Relaxed structures from a DFT study of a free-standing 0.72 nm thick (100) film of Cu (Fm-3m); 4 atomic layers, with 7.8 N atoms/nm² adsorbed in an ordered layer on the top face

They can include metastable forms, forms that only their symmetry keeps from distorting, and reference structures, such as a clean host or a free molecule. Many lattices were held, and may come from another functional.

A film (8 Cu and 1 N atoms), relaxed in PBEsol:
9
Lattice="2.5284 2.5284 0 -2.5284 2.5284 0 0 0 20.4" pbc="T T F"
Cu -1.386 1.408 7.69
Cu 1.143 1.408 7.688
Cu -0.122 0.145 9.417
Cu -0.122 2.673 9.417
Cu -1.39 1.412 11.201
Cu 1.139 1.411 11.221
Cu -0.13 0.15 13.137
Cu -0.13 2.68 13.122
N -1.394 1.415 13.337

A film (8 Cu and 1 N atoms), relaxed in PBEsol:
9
Lattice="2.5284 2.5284 0 -2.5284 2.5284 0 0 0 20.4" pbc="T T F"
Cu 1.139 1.247 7.654
Cu 1.139 3.775 7.652
Cu -0.126 2.511 9.384
Cu 2.403 2.511 9.384
Cu 1.139 1.247 11.169
Cu 1.139 3.775 11.188
Cu -0.126 2.511 13.1
Cu 2.403 2.511 13.1
N 1.139 1.247 13.308

A film (8 Cu and 1 N atoms), relaxed in r2SCAN:
9
Lattice="2.5284 2.5284 0 -2.5284 2.5284 0 0 0 20.4" pbc="T T F"
Cu 1.139 1.247 7.628
Cu 1.139 3.775 7.63
Cu -0.126 2.511 9.371
Cu 2.403 2.511 9.371
Cu 1.139 1.247 11.168
Cu 1.139 3.775 11.187
Cu -0.126 2.511 13.127
Cu 2.403 2.511 13.127
N 1.139 1.247 13.327
